Relaxed structures from a DFT study of interstitial O in amorphous In-Ga-Zn oxide (In:Ga:Zn = 10:1:1)

They can include metastable forms and reference structures, such as a clean host or a free molecule. Learned potentials proposed many of the starting structures, and made any amorphous part.

A periodic cell (Ga6In60O105Zn6), relaxed in r2SCAN:
177
Lattice="13.4252 0 0 0 13.4252 0 0 0 13.4252" pbc="T T T"
O 6.237 10.564 0.018
O 5.682 0.371 0.145
O 11.418 12.472 0.136
In 10.313 3.318 0.171
O 2.039 0.692 0.284
O 12.336 3.7 0.505
In 0.477 2.231 0.583
In 8.97 6.104 0.698
O 0.745 6.176 0.724
O 2.693 9.266 0.8
O 9.967 1.392 0.863
O 10.82 7.014 0.992
In 6.027 2.307 1.135
In 2.599 7.155 1.074
In 3.795 13.305 1.221
In 3.184 3.557 1.321
In 7.141 12.817 1.41
In 5.721 5.92 1.474
In 12.257 10.68 1.63
O 0.847 11.256 1.567
O 3.728 5.488 1.749
O 10.342 9.74 1.72
O 9.401 4.335 1.794
In 5.539 9.903 1.924
In 11.249 0.305 1.994
O 4.109 1.844 2.032
In 12.991 5.001 1.966
O 5.085 7.825 2.02
O 1.233 3.544 2.182
O 13.243 1.131 2.331
O 5.411 12.031 2.356
O 7.24 1.284 2.473
O 6.124 4.053 2.504
O 7.715 6.378 2.481
O 8.827 12.455 2.6
O 7.47 9.593 2.667
In 2.281 10.055 2.722
In 11.03 7.877 2.871
O 2.793 12.258 2.909
O 12.695 9.069 2.964
O 2.3 7.642 3.116
O 12.085 12.192 3.055
In 0.796 12.857 3.228
In 8.051 4.291 3.329
Ga 7.643 7.948 3.448
In 9.2 10.557 3.359
O 12.487 6.377 3.501
O 4.233 9.868 3.625
O 12.204 3.69 3.741
In 8.523 0.733 3.936
In 0.572 2.568 3.936
O 10.602 0.929 4.023
Zn 5.074 4.061 4.148
In 4.173 7.732 4.091
In 0.514 7.919 4.142
O 9.384 8.191 4.136
In 4.293 11.972 4.386
O 1.745 1.001 4.551
O 1.561 9.638 4.647
O 6.329 7.785 4.709
Zn 10.88 2.732 4.782
O 8.841 2.897 4.808
O 4.251 5.735 4.978
O 10.255 11.179 5.005
O 4.835 0.472 5.149
O 1.131 4.202 5.143
O 6.876 4.651 5.147
O 3.85 3.083 5.168
O 0.1 12.299 5.221
In 11.518 12.822 5.222
In 12.738 5.161 5.281
Ga 3.304 1.385 5.531
O 8.092 13.239 5.712
O 7.985 9.904 5.798
O 12.534 1.367 6.01
O 0.197 6.97 5.994
O 5.459 11.366 6.007
O 2.71 12.082 6.06
In 2.839 4.526 6.231
In 5.91 6.286 6.226
Ga 7.835 3.515 6.31
O 4.352 8.118 6.327
In 6.061 9.403 6.339
In 1.033 10.688 6.304
O 11.322 4.096 6.42
O 10.762 7.048 6.386
In 9.144 8.319 6.447
In 6.306 0.196 6.613
In 0.822 0.207 6.748
In 9.003 11.483 6.672
O 12.717 9.578 6.885
Ga 12.351 7.842 7.043
O 2.441 1.363 7.223
O 6.822 2.264 7.227
O 7.326 7.529 7.348
O 10.815 12.427 7.408
O 8.641 4.675 7.477
In 3.92 11.445 7.642
In 12.24 2.632 7.667
O 2.469 5.969 7.675
In 2.796 8.005 7.755
In 10.535 5.522 7.871
O 2.282 9.956 7.942
O 0.435 3.946 7.976
O 9.957 9.635 8.007
O 0.3 11.974 7.97
O 5.745 5.22 8.054
Zn 11.872 10.88 8.079
O 3.688 3.512 8.182
O 5.277 13.018 8.275
O 5.589 10.111 8.362
O 8.11 12.27 8.395
O 12.285 6.829 8.593
O 10.654 1.779 8.849
In 1.902 2.633 8.941
In 5.757 3.102 8.868
In 7.591 5.895 8.92
O 0.115 1.446 8.961
In 0.623 5.695 9.052
In 9.757 13.304 9.072
In 3.855 5.396 9.292
Zn 6.583 11.602 9.285
O 9.449 6.796 9.44
O 4.094 7.512 9.396
O 1.389 7.647 9.524
O 10.917 4.328 9.579
O 3.077 11.978 9.558
In 1.209 11.119 9.674
In 5.849 8.682 9.812
In 9.619 8.955 9.938
O 12.556 10.291 9.926
In 4.254 0.137 10.033
O 7.573 3.964 10.059
In 9.37 2.927 10.192
O 2.025 4.562 10.282
O 5.613 1.637 10.397
In 12.187 1.429 10.526
O 6.571 6.855 10.486
O 7.641 9.692 10.463
O 8.634 0.866 10.634
O 4.847 4.189 10.632
In 13.127 8.325 10.606
O 11.131 12.999 10.707
O 2.696 1.424 10.765
In 10.966 5.873 10.977
O 5.779 12.234 11.009
O 13.109 6.088 11.105
In 2.95 8.197 11.071
O 11.12 7.96 11.225
O 4.61 9.451 11.349
O 1.427 9.583 11.31
O 0.777 12.185 11.6
O 10.66 2.282 11.741
Zn 3.54 3.125 11.703
O 10.034 10.336 11.703
In 6.868 0.663 11.798
In 12.008 11.394 11.767
In 6.483 4.111 11.947
Ga 1.55 0.441 11.957
Zn 7.411 7.321 12.024
O 0.04 1.488 12.087
Ga 4.91 11.053 12.202
In 1.243 5.306 12.271
O 9.716 5.036 12.409
O 2.863 6.684 12.416
In 8.063 10.46 12.417
In 9.944 0.27 12.489
O 7.469 2.502 12.857
O 8.179 12.568 12.904
O 2.018 3.494 12.95
O 3.472 11.834 13.008
O 8.543 8.3 13.091
O 12.577 9.804 13.077
In 1.627 10.728 13.088
O 6.966 5.776 13.216
In 10.677 8.761 13.179
O 4.841 3.528 13.251

A periodic cell (Ga6In60O106Zn6), relaxed in r2SCAN:
178
Lattice="13.4252 0 0 0 13.4252 0 0 0 13.4252" pbc="T T T"
O 6.372 10.873 0.002
O 5.677 0.392 0.085
O 4.959 3.803 0.077
O 11.431 12.478 0.093
In 10.323 3.346 0.184
O 2.028 0.65 0.28
O 12.361 3.694 0.483
O 5.489 8.358 0.489
In 0.424 2.148 0.608
In 8.92 6.111 0.658
O 10.004 1.413 0.842
O 0.806 6.068 0.818
O 2.485 9.144 0.778
O 10.739 7.061 0.938
In 2.653 7.033 1.142
In 6.046 2.27 1.17
In 3.817 13.264 1.196
In 7.186 12.794 1.289
In 3.117 3.438 1.378
In 5.664 5.487 1.364
O 4.841 7.413 1.413
In 12.263 10.641 1.598
O 0.838 11.26 1.557
O 10.349 9.726 1.72
O 9.385 4.37 1.812
In 5.635 10.013 1.834
In 11.175 0.227 1.987
O 4.122 1.765 2.019
In 13.008 4.901 2.026
O 1.183 3.405 2.233
O 3.736 5.223 2.241
O 13.183 1.067 2.344
O 7.288 1.197 2.394
O 7.598 6.372 2.431
O 5.452 12.074 2.373
O 8.875 12.423 2.522
O 6.17 3.903 2.681
O 7.458 9.537 2.687
In 2.288 10.011 2.667
In 11.015 7.856 2.838
O 2.817 12.172 2.89
O 12.701 9.049 2.97
O 12.054 12.133 3.031
O 2.332 7.513 3.157
In 0.807 12.82 3.164
In 9.186 10.534 3.338
In 8.06 4.375 3.397
O 4.285 9.716 3.414
O 12.463 6.353 3.478
Ga 7.6 7.886 3.476
O 12.167 3.668 3.738
In 8.512 0.702 3.903
Zn 4.648 4.302 3.896
O 10.595 0.891 4.046
In 0.484 2.462 4.034
In 0.517 7.874 4.107
O 9.358 8.106 4.125
In 4.328 11.98 4.344
In 3.99 7.813 4.385
O 1.819 0.947 4.475
Zn 10.807 2.74 4.73
O 6.207 7.784 4.679
O 1.721 9.514 4.656
O 8.821 2.871 4.819
O 10.257 11.132 4.981
O 4.866 0.463 5.148
O 3.825 3.15 5.148
O 0.136 12.209 5.14
O 1.092 4.16 5.153
O 4.192 5.787 5.161
In 11.556 12.756 5.173
O 7.146 4.875 5.256
In 12.711 5.153 5.272
Ga 3.356 1.434 5.45
O 8.056 13.179 5.643
O 8.009 9.878 5.779
O 12.714 1.363 5.889
O 5.394 11.262 5.939
O 0.217 6.942 5.962
O 2.699 12.058 6.049
Ga 7.914 3.577 6.349
In 2.765 4.49 6.318
In 5.944 6.265 6.268
In 1.061 10.612 6.267
O 11.333 4.059 6.423
O 10.79 7.016 6.385
In 9.185 8.304 6.441
In 6.107 9.373 6.376
O 4.326 8.181 6.465
In 0.965 0.112 6.634
In 6.354 0.279 6.621
In 9.021 11.475 6.65
O 12.733 9.545 6.849
Ga 12.386 7.805 7.035
O 2.479 1.4 7.149
O 6.844 2.322 7.212
O 10.852 12.436 7.347
O 7.338 7.555 7.36
In 12.349 2.58 7.571
In 3.947 11.428 7.612
O 8.692 4.592 7.669
O 2.469 5.969 7.761
In 10.571 5.501 7.896
In 2.791 8.005 7.915
O 0.321 11.958 7.902
O 0.508 3.939 7.97
O 9.98 9.652 7.982
O 2.274 9.956 7.96
Zn 11.905 10.874 8.045
O 3.72 3.524 8.223
O 5.78 5.276 8.159
O 5.302 13.008 8.217
O 8.126 12.369 8.317
O 5.597 10.128 8.355
O 12.329 6.785 8.573
O 10.723 1.826 8.776
O 0.15 1.431 8.945
In 1.935 2.58 8.911
In 5.809 3.154 8.873
In 9.801 13.36 9.009
In 0.629 5.665 9.119
In 7.61 5.967 9.054
In 3.866 5.404 9.348
Zn 6.673 11.591 9.27
O 9.497 6.835 9.406
O 4.123 7.512 9.52
O 3.084 12.026 9.506
O 10.977 4.36 9.63
O 1.417 7.6 9.637
In 1.236 11.133 9.636
In 5.903 8.724 9.816
In 9.604 8.968 9.923
O 12.619 10.3 9.901
In 4.291 0.165 9.965
In 9.401 2.981 10.116
O 7.574 4.008 10.101
O 5.638 1.668 10.34
O 2.038 4.495 10.349
O 7.661 9.925 10.307
O 8.651 0.959 10.524
In 12.207 1.507 10.488
O 2.713 1.422 10.749
O 4.835 4.2 10.725
O 6.715 7.043 10.65
In 13.171 8.358 10.686
O 11.169 13.053 10.654
In 10.962 5.908 11.013
O 5.786 12.297 10.959
O 13.112 6.083 11.155
O 11.143 7.986 11.211
In 3.033 8.194 11.237
O 1.502 9.594 11.3
O 4.691 9.505 11.376
Zn 3.389 3.234 11.594
O 10.088 10.39 11.601
O 0.805 12.188 11.58
In 6.905 0.711 11.738
O 10.672 2.321 11.713
In 12.029 11.425 11.718
Ga 1.557 0.449 11.935
In 6.523 4.128 11.959
O 0.056 1.506 12.066
Ga 4.968 11.134 12.186
In 1.202 5.273 12.329
In 8.113 10.564 12.29
In 10.011 0.34 12.432
O 9.732 5.024 12.42
O 2.889 6.584 12.475
Zn 6.795 7.611 12.506
O 8.253 12.674 12.785
O 7.445 2.5 12.864
O 8.48 8.484 12.93
O 2.048 3.463 12.991
O 12.569 9.8 13.029
In 10.597 8.81 13.135
In 1.612 10.72 13.077
O 3.503 11.752 13.079
O 7.004 5.77 13.202

A periodic cell (Ga6In60O106Zn6), relaxed in HSE06:
178
Lattice="13.4252 0 0 0 13.4252 0 0 0 13.4252" pbc="T T T"
O 11.419 12.541 0.042
O 5.665 0.388 0.076
O 4.995 3.838 0.101
O 2.052 0.661 0.24
In 10.384 3.333 0.202
O 12.399 3.672 0.524
O 5.51 8.34 0.516
In 0.473 2.147 0.597
In 8.943 6.041 0.697
O 10.016 1.417 0.844
O 0.84 6.05 0.834
O 2.438 9.136 0.807
O 10.684 7.093 0.953
In 6.049 2.266 1.161
In 2.664 7.047 1.16
In 3.812 13.269 1.18
In 7.155 12.797 1.27
In 3.146 3.465 1.352
In 5.697 5.484 1.384
O 4.856 7.391 1.375
In 12.292 10.597 1.64
O 0.845 11.262 1.565
O 10.365 9.73 1.732
O 9.404 4.325 1.836
In 5.663 10.009 1.836
In 11.238 0.242 1.938
O 4.122 1.775 1.977
In 13.062 4.884 2.042
O 1.223 3.395 2.232
O 13.222 1.059 2.322
O 3.769 5.215 2.251
O 7.281 1.19 2.385
O 5.438 12.062 2.366
O 7.625 6.347 2.454
O 8.803 12.392 2.508
O 6.195 3.891 2.684
O 7.46 9.512 2.709
In 2.311 10.034 2.668
In 11.004 7.832 2.853
O 2.819 12.188 2.895
O 12.678 9.009 2.988
O 12.054 12.135 3.001
O 2.35 7.468 3.193
In 0.807 12.816 3.176
In 9.185 10.528 3.3
In 8.075 4.338 3.412
O 4.287 9.674 3.376
O 12.471 6.325 3.468
Ga 7.621 7.866 3.496
O 12.209 3.645 3.757
In 8.518 0.66 3.865
Zn 4.66 4.27 3.897
O 10.59 0.862 4.006
In 0.528 2.476 4.032
In 0.53 7.863 4.094
O 9.368 8.109 4.142
In 4.332 11.989 4.33
In 4.022 7.786 4.377
O 1.804 0.943 4.481
O 1.666 9.55 4.61
Zn 10.839 2.698 4.722
O 6.221 7.763 4.69
O 8.857 2.869 4.836
O 10.195 11.174 4.952
O 0.106 12.221 5.135
O 4.842 0.448 5.18
O 3.815 3.129 5.152
O 1.109 4.154 5.186
O 4.235 5.764 5.172
In 11.535 12.747 5.15
O 7.174 4.86 5.26
In 12.73 5.139 5.274
Ga 3.331 1.42 5.468
O 8.005 13.206 5.624
O 12.687 1.372 5.909
O 0.184 6.946 5.936
O 7.993 9.881 5.859
O 5.309 11.175 5.907
O 2.658 12.069 6.053
In 2.801 4.504 6.311
In 5.979 6.24 6.27
In 1.045 10.615 6.256
Ga 7.954 3.585 6.36
O 10.761 7.04 6.431
O 4.314 8.158 6.45
In 6.091 9.344 6.391
O 11.359 4.094 6.45
In 9.177 8.33 6.497
In 0.928 0.105 6.641
In 6.346 0.355 6.63
In 8.984 11.524 6.628
O 12.73 9.544 6.84
Ga 12.378 7.808 7.029
O 2.442 1.389 7.149
O 6.851 2.355 7.224
O 10.823 12.441 7.324
O 7.34 7.533 7.363
In 12.338 2.589 7.584
In 3.926 11.416 7.581
O 8.698 4.615 7.681
O 2.472 5.97 7.756
In 10.572 5.518 7.917
In 2.809 8.002 7.918
O 2.26 9.939 7.936
O 0.306 11.949 7.898
O 0.486 3.939 8.018
O 9.996 9.653 8.024
Zn 11.878 10.863 8.037
O 3.714 3.524 8.222
O 5.788 5.277 8.172
O 5.299 12.984 8.175
O 8.132 12.396 8.316
O 5.578 10.11 8.354
O 12.348 6.802 8.577
O 10.717 1.841 8.79
In 1.92 2.579 8.883
In 5.815 3.176 8.885
O 0.133 1.443 8.953
In 9.804 13.375 9.005
In 0.637 5.671 9.125
In 7.613 5.978 9.072
Zn 6.665 11.588 9.24
In 3.867 5.401 9.342
O 9.49 6.854 9.438
O 4.117 7.504 9.529
O 3.065 12.03 9.463
O 1.421 7.604 9.634
In 1.226 11.133 9.626
O 10.944 4.389 9.652
In 5.884 8.741 9.842
In 4.287 0.15 9.919
In 9.597 8.976 9.949
O 12.627 10.306 9.911
In 9.406 2.987 10.139
O 7.584 4.022 10.123
O 5.639 1.641 10.282
O 7.648 9.942 10.298
O 2.056 4.52 10.351
O 8.654 0.972 10.531
In 12.206 1.488 10.498
In 13.162 8.356 10.642
O 11.161 13.055 10.637
O 2.711 1.412 10.708
O 4.837 4.191 10.722
O 6.713 7.067 10.65
O 5.759 12.302 10.947
In 10.971 5.921 11.034
O 13.123 6.078 11.155
O 11.159 7.992 11.235
In 3.013 8.2 11.224
O 1.48 9.587 11.311
O 4.656 9.518 11.371
Zn 3.345 3.229 11.535
O 10.085 10.403 11.584
O 0.812 12.184 11.572
In 6.884 0.717 11.716
O 10.682 2.319 11.718
In 12.015 11.433 11.722
Ga 1.557 0.446 11.908
In 6.512 4.141 11.967
O 0.074 1.522 12.055
Ga 4.957 11.139 12.189
In 1.221 5.304 12.331
In 8.105 10.603 12.26
In 9.989 0.356 12.423
O 9.797 5.013 12.463
O 2.872 6.624 12.487
Zn 6.844 7.609 12.519
O 7.396 2.489 12.839
O 8.232 12.693 12.768
O 8.477 8.57 12.895
O 2.064 3.49 12.984
In 10.575 8.835 13.144
O 12.529 9.842 13.066
In 1.603 10.713 13.081
O 3.493 11.73 13.099
O 7.044 5.766 13.215
O 6.365 10.876 13.42

A periodic cell (Ga6In60O105Zn6), relaxed in HSE06:
177
Lattice="13.4252 0 0 0 13.4252 0 0 0 13.4252" pbc="T T T"
O 6.232 10.52 0.012
O 5.68 0.364 0.146
O 11.422 12.491 0.123
O 2.075 0.721 0.233
In 10.341 3.304 0.182
In 0.509 2.244 0.548
O 12.349 3.685 0.528
In 8.975 6.083 0.694
O 0.744 6.183 0.704
O 2.673 9.248 0.822
O 10.002 1.382 0.869
O 10.796 7.019 1.011
In 6.025 2.303 1.126
In 2.579 7.154 1.09
In 3.787 13.311 1.212
In 3.21 3.578 1.269
In 7.119 12.825 1.414
In 5.748 5.926 1.501
O 0.86 11.256 1.547
O 3.752 5.504 1.687
O 10.362 9.753 1.721
In 12.288 10.661 1.652
O 9.382 4.312 1.773
In 13.004 5.015 1.945
In 5.56 9.901 1.941
In 11.331 0.318 1.964
O 4.106 1.861 1.994
O 1.263 3.586 2.132
O 5.138 7.822 2.067
O 13.29 1.141 2.286
O 5.401 12.02 2.345
O 7.242 1.294 2.469
O 6.131 4.048 2.508
O 7.74 6.363 2.494
O 8.765 12.434 2.61
O 7.474 9.58 2.688
In 2.292 10.085 2.711
In 11.017 7.861 2.882
O 12.675 9.034 2.949
O 2.79 12.279 2.903
O 12.143 12.199 3.054
O 2.317 7.622 3.151
In 8.064 4.259 3.325
In 9.205 10.551 3.32
In 0.813 12.887 3.272
O 12.492 6.361 3.479
Ga 7.657 7.934 3.462
O 4.225 9.865 3.614
O 12.246 3.666 3.763
In 8.544 0.728 3.906
In 0.649 2.636 3.874
O 10.615 0.894 3.978
In 4.195 7.731 4.096
In 0.52 7.938 4.128
O 9.391 8.21 4.139
Zn 5.094 4.015 4.178
In 4.286 11.958 4.388
O 1.724 1.044 4.49
O 1.465 9.721 4.58
O 6.35 7.786 4.731
Zn 10.961 2.657 4.833
O 8.882 2.892 4.811
O 4.294 5.726 4.984
O 10.202 11.219 4.978
O 6.901 4.627 5.142
O 4.77 0.465 5.164
O 3.83 3.057 5.185
O 1.155 4.226 5.153
In 11.496 12.811 5.206
In 12.755 5.163 5.262
O 0.086 12.413 5.298
Ga 3.226 1.363 5.544
O 8.052 13.288 5.695
O 7.987 9.908 5.884
O 0.171 6.987 5.955
O 5.476 11.359 5.993
O 2.75 12.014 6.01
O 12.354 1.412 6.118
In 2.871 4.547 6.214
In 5.954 6.271 6.218
Ga 7.87 3.507 6.307
O 4.355 8.124 6.318
In 6.054 9.404 6.342
In 1.035 10.743 6.293
O 11.344 4.177 6.443
O 10.746 7.092 6.414
In 9.145 8.349 6.508
In 6.264 0.242 6.58
In 8.957 11.554 6.638
In 0.604 0.291 6.929
O 12.734 9.595 6.862
Ga 12.356 7.863 7.028
O 2.329 1.343 7.208
O 6.817 2.279 7.219
O 7.345 7.496 7.356
O 10.784 12.404 7.411
O 8.649 4.672 7.485
In 3.914 11.437 7.617
O 2.482 5.979 7.66
In 12.155 2.734 7.754
In 2.825 8.012 7.764
In 10.524 5.567 7.876
O 2.273 9.947 7.921
O 0.415 3.95 8.031
O 5.752 5.211 8.045
O 0.286 11.958 8.007
O 10.001 9.597 8.075
Zn 11.836 10.832 8.087
O 3.682 3.495 8.172
O 5.266 13.018 8.242
O 5.583 10.099 8.364
O 8.119 12.263 8.407
O 12.313 6.86 8.586
O 0.072 1.454 8.946
O 10.628 1.764 8.896
In 1.889 2.644 8.925
In 5.759 3.101 8.862
In 7.592 5.879 8.927
In 0.64 5.712 9.048
In 9.752 13.283 9.093
Zn 6.553 11.627 9.25
In 3.864 5.388 9.271
O 4.098 7.501 9.403
O 9.454 6.771 9.465
O 1.403 7.649 9.53
O 3.066 11.987 9.518
O 10.919 4.322 9.554
In 1.216 11.1 9.683
In 5.849 8.684 9.821
O 12.566 10.277 9.949
In 4.249 0.128 10.004
In 9.621 8.926 9.98
O 7.587 3.954 10.075
In 9.369 2.915 10.222
O 2.051 4.583 10.266
O 5.615 1.613 10.363
In 12.171 1.383 10.542
O 6.584 6.863 10.472
O 7.65 9.64 10.501
O 4.865 4.185 10.607
In 13.121 8.311 10.574
O 8.636 0.845 10.666
O 2.69 1.42 10.719
O 11.12 12.974 10.718
In 10.981 5.853 10.974
O 5.759 12.233 11.001
O 13.117 6.071 11.086
In 2.949 8.196 11.068
O 11.135 7.937 11.241
O 4.598 9.455 11.333
O 1.429 9.577 11.317
O 0.789 12.181 11.593
Zn 3.536 3.124 11.668
O 10.032 10.313 11.726
In 6.852 0.656 11.793
O 10.66 2.268 11.75
In 12.003 11.375 11.782
Ga 1.555 0.439 11.929
In 6.475 4.103 11.946
Zn 7.397 7.312 12.035
O 0.057 1.501 12.058
Ga 4.914 11.044 12.205
In 1.263 5.332 12.251
O 9.761 5.022 12.421
O 2.851 6.712 12.424
In 8.065 10.442 12.431
In 9.923 0.254 12.508
O 7.437 2.487 12.845
O 2.021 3.519 12.921
O 8.163 12.549 12.915
O 3.479 11.809 13.025
O 8.556 8.281 13.091
O 12.556 9.81 13.1
In 1.637 10.718 13.087
O 4.842 3.504 13.22
O 6.968 5.76 13.224
In 10.68 8.752 13.193

A periodic cell (Ga6In60O106Zn6, charge -1, net moment 1 μB), relaxed in r2SCAN:
178
Lattice="13.4252 0 0 0 13.4252 0 0 0 13.4252" pbc="T T T"
O 5.693 0.374 0.126
In 10.358 3.285 0.149
O 6.339 10.749 0.06
O 11.487 12.454 0.092
O 2.071 0.659 0.242
O 12.383 3.659 0.478
In 0.548 2.225 0.554
In 8.996 6.045 0.618
O 0.711 6.138 0.649
O 5.404 8.001 0.648
O 9.998 1.358 0.835
O 2.629 9.219 0.778
O 10.803 7.035 0.875
In 2.536 7.125 0.987
In 6.059 2.301 1.138
In 3.824 13.295 1.208
In 3.239 3.604 1.314
In 7.127 12.728 1.346
In 12.266 10.702 1.525
O 0.86 11.272 1.509
In 5.767 5.959 1.61
O 10.365 9.775 1.615
O 3.756 5.564 1.707
O 9.447 4.273 1.753
In 12.999 4.974 1.937
In 5.582 9.812 1.876
In 11.304 0.314 1.957
O 4.113 1.848 2.013
O 1.279 3.561 2.162
O 13.29 1.144 2.302
O 5.391 11.989 2.35
O 7.234 1.21 2.432
O 6.153 4.045 2.538
O 7.973 6.349 2.527
O 8.817 12.397 2.546
In 2.248 10.052 2.676
In 11.023 7.897 2.755
O 7.43 9.571 2.771
O 12.731 9.072 2.85
O 2.796 12.232 2.897
O 5.663 7.51 3.031
O 12.121 12.19 3.002
O 2.248 7.546 3.063
In 0.815 12.862 3.196
In 8.109 4.323 3.327
In 9.221 10.511 3.331
O 12.441 6.367 3.431
Ga 7.599 7.884 3.515
O 4.202 9.774 3.495
O 12.235 3.672 3.715
In 8.542 0.68 3.865
In 0.628 2.583 3.915
O 10.615 0.94 3.969
O 9.472 8.376 4.042
In 0.461 7.906 4.082
Zn 5.121 4.051 4.21
In 3.942 7.723 4.255
In 4.342 11.935 4.334
O 1.767 0.993 4.525
O 1.646 9.535 4.646
Zn 10.874 2.741 4.735
O 8.867 2.936 4.81
O 10.254 11.26 4.961
O 4.873 0.442 5.148
O 3.821 3.072 5.13
O 1.141 4.239 5.111
O 4.264 5.732 5.09
O 6.837 4.61 5.166
In 12.719 5.156 5.244
O 0.118 12.268 5.171
In 11.549 12.847 5.187
O 7.177 7.585 5.298
Ga 3.339 1.357 5.505
O 8.122 13.287 5.683
O 0.117 6.978 5.928
O 7.976 10.009 5.873
O 12.565 1.346 5.981
O 5.413 11.297 5.982
O 2.695 12.094 6.02
Ga 7.859 3.551 6.319
In 2.829 4.492 6.257
In 5.951 6.261 6.335
O 4.446 8.125 6.307
In 1.043 10.659 6.256
O 11.306 4.089 6.391
O 10.663 7.064 6.356
In 9.025 8.303 6.353
In 6.126 9.422 6.53
In 6.366 0.236 6.63
In 0.866 0.18 6.7
In 9.056 11.534 6.665
O 12.717 9.569 6.824
Ga 12.266 7.85 6.99
O 2.453 1.38 7.188
O 6.869 2.295 7.26
O 10.849 12.446 7.418
O 8.546 4.825 7.458
In 12.266 2.635 7.626
In 3.924 11.496 7.608
O 2.482 6 7.661
In 10.488 5.528 7.839
In 2.837 8.023 7.794
O 0.467 3.953 7.92
O 7.106 7.783 7.884
O 2.305 9.96 7.889
O 0.316 11.959 7.916
O 9.997 9.627 7.96
Zn 11.874 10.848 8.049
O 3.706 3.531 8.174
O 5.768 5.246 8.154
O 5.255 13.078 8.227
O 8.072 12.384 8.329
O 5.49 10.183 8.447
O 12.255 6.767 8.491
O 10.684 1.807 8.828
O 0.141 1.452 8.928
In 1.918 2.634 8.923
In 5.788 3.127 8.895
In 0.609 5.729 8.998
In 9.758 13.349 9.044
In 7.568 5.951 9.133
In 3.833 5.399 9.32
Zn 6.662 11.557 9.315
O 9.47 6.805 9.443
O 4.147 7.515 9.397
O 10.907 4.342 9.549
O 1.4 7.659 9.527
O 3.074 12.008 9.527
In 1.233 11.114 9.621
In 6.019 8.606 9.722
In 9.605 8.958 9.886
O 12.631 10.28 9.89
In 4.291 0.133 10.014
O 7.587 3.976 10.093
In 9.402 2.956 10.222
O 1.993 4.551 10.229
O 7.674 9.888 10.323
O 5.611 1.662 10.409
In 12.219 1.428 10.49
O 8.648 0.916 10.596
O 2.726 1.426 10.74
O 4.853 4.207 10.655
In 13.199 8.358 10.718
O 11.151 13.009 10.665
O 6.619 6.909 10.784
In 10.962 5.909 10.934
O 5.795 12.263 10.994
O 13.106 6.098 11.064
In 3.08 8.229 11.084
O 11.147 7.989 11.17
O 1.548 9.607 11.275
O 4.816 9.383 11.429
O 10.077 10.38 11.614
O 0.801 12.188 11.556
O 10.708 2.253 11.727
Zn 3.61 3.062 11.717
In 12.04 11.39 11.695
In 6.897 0.701 11.789
Ga 1.575 0.436 11.912
O 0.082 1.503 12.049
In 6.503 4.184 11.982
In 1.232 5.26 12.199
Ga 4.988 11.06 12.203
O 9.761 4.967 12.348
O 2.823 6.666 12.341
In 8.095 10.497 12.33
In 9.989 0.255 12.455
Zn 6.741 7.592 12.577
O 7.481 2.526 12.846
O 8.221 12.607 12.831
O 2.067 3.493 12.934
O 8.474 8.42 12.944
O 12.618 9.765 12.966
In 1.658 10.743 13.047
O 3.519 11.791 13.005
In 10.61 8.791 13.094
O 4.864 3.508 13.254
O 7.002 5.714 13.35
